Relaxed surfaces of Cu2HgSnTe4 (I-42m)

Miller indices refer to the conventional cell with roughly a = 6.3 Å, c = 12.6 Å. A slab's termination, or an adsorbate's site, needn't be the most stable one. Unless it was free, the lattice is the bulk crystal's, which may come from another functional.

A (001) slab (4 Cu, 2 Hg, 2 Sn and 8 Te atoms), relaxed in r2SCAN+rVV10:
16
Lattice="6.2202 0 0 0 6.2202 0 0 0 26.575" pbc="T T F"
Te 1.758 1.456 8.438
Cu 0 3.11 8.43
Te 4.462 4.764 8.438
Hg 0 0 10.152
Sn 3.11 3.11 10.239
Te 4.679 1.567 11.967
Te 1.541 4.653 11.967
Cu 3.11 0 13.257
Cu 0 3.11 13.318
Te 1.569 1.543 14.608
Te 4.651 4.677 14.608
Sn 0 0 16.336
Hg 3.11 3.11 16.423
Cu 3.11 0 18.145
Te 4.868 1.654 18.137
Te 1.352 4.566 18.137

A (001) slab with Hg2Sn2Te6 beyond the crystal's formula (8 Cu, 6 Hg, 6 Sn and 22 Te atoms), relaxed in r2SCAN+rVV10:
42
Lattice="6.2202 0 0 0 12.4404 0 0 0 30.0811" pbc="T T F"
Te 4.4 1.067 7.123
Te 5.311 8.31 7.317
Te 1.093 10.251 7.304
Sn 0.478 5.966 8.67
Sn 6.11 12.308 8.906
Hg 3.701 2.783 9.108
Hg 3.262 9.128 9.167
Te 1.431 1.607 10.529
Te 4.673 4.91 10.515
Te 1.455 7.707 10.714
Te 4.584 10.965 10.804
Cu 6.095 3.197 11.849
Cu 2.935 0.132 11.981
Cu 3.056 6.232 12.039
Cu 6.157 9.339 12.008
Te 4.599 1.616 13.255
Te 1.521 4.609 13.254
Te 4.627 7.77 13.333
Te 1.508 10.896 13.309
Hg 6.098 0 15.041
Sn 3.056 3.102 15.038
Hg 0.033 6.22 15.041
Sn 3.056 9.339 15.043
Te 4.627 4.67 16.748
Te 1.508 1.544 16.772
Te 1.521 7.831 16.827
Te 4.599 10.825 16.826
Cu 3.056 6.208 18.042
Cu 6.157 3.101 18.073
Cu 2.935 12.308 18.1
Cu 6.095 9.243 18.232
Te 4.584 1.476 19.277
Te 1.455 4.734 19.367
Te 4.673 7.531 19.566
Te 1.431 10.834 19.552
Hg 3.262 3.312 20.914
Hg 3.701 9.657 20.973
Sn 6.11 0.132 21.175
Sn 0.478 6.474 21.411
Te 1.093 2.19 22.777
Te 5.311 4.131 22.764
Te 4.4 11.373 22.958

A (001) slab with Cu2Hg2Te4 beyond the crystal's formula (10 Cu, 6 Hg, 4 Sn and 20 Te atoms), relaxed in r2SCAN+rVV10:
40
Lattice="6.2202 0 0 0 12.4404 0 0 0 32.7224" pbc="T T F"
Hg 6.215 0.004 8.575
Te 1.907 1.823 8.763
Te 4.298 10.63 8.758
Cu 3.106 0.007 10.131
Cu 0.465 2.608 10.681
Cu 5.752 9.844 10.667
Te 1.559 4.76 11.418
Te 4.669 7.691 11.422
Te 4.63 1.521 11.638
Te 1.589 10.919 11.634
Sn 0.004 6.223 13.211
Hg 2.987 3.249 13.261
Hg 3.229 9.198 13.261
Sn 6.219 12.437 13.352
Te 4.69 4.691 15.01
Te 1.52 7.772 15.017
Te 1.574 1.557 15.06
Te 4.663 10.859 15.069
Cu 0.006 3.126 16.347
Cu 3.109 6.237 16.32
Cu 6.219 9.314 16.402
Cu 3.116 12.424 16.375
Te 4.684 1.553 17.662
Te 1.553 4.691 17.653
Te 4.63 7.778 17.705
Te 1.58 10.859 17.712
Sn 3.109 3.113 19.371
Hg 0.119 6.353 19.462
Sn 3.114 9.328 19.512
Hg 6.097 12.302 19.461
Te 1.52 1.589 21.084
Te 4.699 4.631 21.089
Te 1.559 7.86 21.3
Te 4.669 10.79 21.305
Cu 3.575 0.502 22.041
Cu 2.642 5.707 22.056
Cu 6.216 3.103 22.592
Te 5.017 1.287 23.96
Te 1.188 4.921 23.965
Hg 3.105 3.106 24.147

A (001) slab with Hg2Sn2Te8 beyond the crystal's formula (4 Cu, 4 Hg, 4 Sn and 16 Te atoms), relaxed in r2SCAN+rVV10:
28
Lattice="6.2202 0 0 0 12.4404 0 0 0 23.9336" pbc="T T F"
Te 1.761 11.27 7.05
Te 4.284 7.241 7.11
Te 5.287 2.194 7.281
Te 1.07 4.175 7.324
Hg 3.032 9.289 8.536
Sn 0.205 0.038 8.905
Sn 6.009 6.214 8.942
Hg 3.208 3.138 9.077
Te 4.673 10.857 10.424
Te 1.508 7.738 10.557
Te 1.631 1.569 10.754
Te 4.655 4.74 10.86
Cu 6.106 9.257 11.846
Cu 3.221 12.35 11.891
Cu 0.111 3.201 12.043
Cu 2.996 6.293 12.087
Te 1.545 10.81 13.074
Te 4.741 1.541 13.18
Te 4.618 7.812 13.376
Te 1.563 4.693 13.509
Hg 0.098 12.413 14.857
Sn 3.315 3.072 15.028
Sn 2.899 9.337 14.991
Hg 6.142 6.261 15.397
Te 4.18 11.376 16.61
Te 2.177 0.917 16.653
Te 1.174 8.31 16.824
Te 4.871 4.28 16.884

A (001) slab with Cu2Te4 beyond the crystal's formula (10 Cu, 4 Hg, 4 Sn and 20 Te atoms), relaxed in r2SCAN+rVV10:
38
Lattice="6.2202 0 0 0 12.4404 0 0 0 29.2163" pbc="T T F"
Te 1.063 0.943 7.131
Te 5.167 11.485 7.128
Cu 3.115 12.433 8.362
Cu 0.484 2.528 8.964
Cu 5.737 9.909 8.972
Te 1.644 4.606 9.697
Te 4.567 7.838 9.707
Te 4.529 1.581 9.828
Te 1.701 10.843 9.828
Hg 6.219 6.223 11.333
Hg 0.007 12.43 11.474
Sn 3.072 3.167 11.591
Sn 3.148 9.271 11.613
Te 1.53 1.563 13.292
Te 4.686 4.715 13.26
Te 1.522 7.72 13.272
Te 4.696 10.882 13.305
Cu 3.125 0.025 14.591
Cu 6.202 3.135 14.603
Cu 3.092 6.195 14.613
Cu 0.015 9.306 14.625
Te 4.632 1.61 15.944
Te 4.64 7.767 15.924
Te 1.585 10.889 15.911
Te 1.576 4.615 15.957
Sn 0.038 0.06 17.603
Sn 6.182 6.164 17.625
Hg 3.117 9.34 17.743
Hg 3.109 3.108 17.883
Te 1.419 7.75 19.388
Te 4.811 10.927 19.388
Te 1.457 1.492 19.51
Te 4.754 4.725 19.519
Cu 2.627 11.862 20.245
Cu 3.594 6.802 20.252
Cu 0.005 9.338 20.855
Te 4.173 8.388 22.086
Te 2.057 10.285 22.088

A (001) slab with Hg2Sn2Te4 beyond the crystal's formula (8 Cu, 6 Hg, 6 Sn and 20 Te atoms), relaxed in r2SCAN+rVV10:
40
Lattice="6.2202 0 0 0 12.4404 0 0 0 30.0811" pbc="T T F"
Te 5.241 2.129 7.306
Te 0.979 4.091 7.306
Sn 5.68 6.363 8.528
Sn 0.541 12.298 8.528
Hg 3.11 3.11 9.133
Hg 3.11 9.33 9.852
Te 1.31 7.483 10.544
Te 4.91 11.178 10.544
Te 1.516 1.445 10.685
Te 4.704 4.775 10.685
Cu 0 3.11 11.933
Cu 0 9.33 11.862
Cu 3.177 0.014 12.006
Cu 3.043 6.206 12.006
Te 4.621 7.811 13.244
Te 1.599 10.849 13.244
Te 4.689 1.59 13.327
Te 1.532 4.63 13.327
Hg 0.065 0 15.041
Hg 6.155 6.22 15.041
Sn 3.11 9.33 15.024
Sn 3.11 3.11 15.057
Te 1.599 1.591 16.837
Te 4.621 4.629 16.837
Te 1.532 7.81 16.754
Te 4.689 10.851 16.754
Cu 3.043 6.234 18.075
Cu 0 9.33 18.148
Cu 3.177 12.426 18.075
Cu 0 3.11 18.219
Te 4.704 7.665 19.396
Te 1.516 10.996 19.396
Te 4.91 1.262 19.537
Te 1.31 4.958 19.537
Hg 3.11 3.11 20.229
Hg 3.11 9.33 20.948
Sn 0.541 0.143 21.553
Sn 5.68 6.078 21.553
Te 0.979 8.35 22.775
Te 5.241 10.311 22.775

A (001) slab with Hg2Sn2Te2 beyond the crystal's formula (8 Cu, 6 Hg, 6 Sn and 18 Te atoms), relaxed in r2SCAN+rVV10:
38
Lattice="6.2202 0 0 0 12.4404 0 0 0 30.0811" pbc="T T F"
Te 1.068 4.309 7.501
Sn 5.8 6.564 8.576
Sn 5.676 2.278 9.086
Hg 2.765 3.715 9.594
Hg 3.261 9.397 10.006
Te 5.162 11.186 10.318
Te 1.732 1.301 10.57
Te 1.423 7.566 10.626
Te 4.893 4.923 10.834
Cu 0.181 3.01 11.746
Cu 0.019 9.402 11.87
Cu 3.484 12.175 11.987
Cu 3.046 6.252 12.156
Te 4.789 1.539 13.248
Te 4.689 7.863 13.298
Te 1.679 10.854 13.25
Te 1.571 4.573 13.355
Hg 0.168 0 15.041
Sn 3.204 3.029 15.006
Hg 6.195 6.22 15.041
Sn 3.204 9.411 15.075
Te 1.571 7.867 16.726
Te 1.679 1.586 16.831
Te 4.689 4.577 16.783
Te 4.789 10.901 16.833
Cu 3.046 6.188 17.925
Cu 3.484 0.265 18.094
Cu 0.019 3.038 18.211
Cu 0.181 9.431 18.335
Te 4.893 7.517 19.247
Te 1.423 4.875 19.455
Te 1.732 11.14 19.512
Te 5.162 1.254 19.763
Hg 3.261 3.044 20.075
Hg 2.765 8.726 20.488
Sn 5.676 10.162 20.995
Sn 5.8 5.877 21.505
Te 1.068 8.132 22.58

A (001) slab with Cu2Hg2Te4 beyond the crystal's formula (4 Cu, 3 Hg, 1 Sn and 8 Te atoms), relaxed in r2SCAN+rVV10:
16
Lattice="6.2202 0 0 0 6.2202 0 0 0 26.575" pbc="T T F"
Hg 0 0 8.521
Te 4.367 1.854 8.795
Te 1.854 4.367 8.795
Cu 3.11 0 10.122
Cu 0 3.11 10.122
Te 1.542 1.542 11.534
Te 4.678 4.678 11.534
Sn 0 0 13.287
Hg 3.11 3.11 13.287
Te 4.678 1.542 15.041
Te 1.542 4.678 15.041
Cu 3.11 0 16.453
Cu 0 3.11 16.453
Te 1.854 1.854 17.78
Te 4.367 4.367 17.78
Hg 0 0 18.054
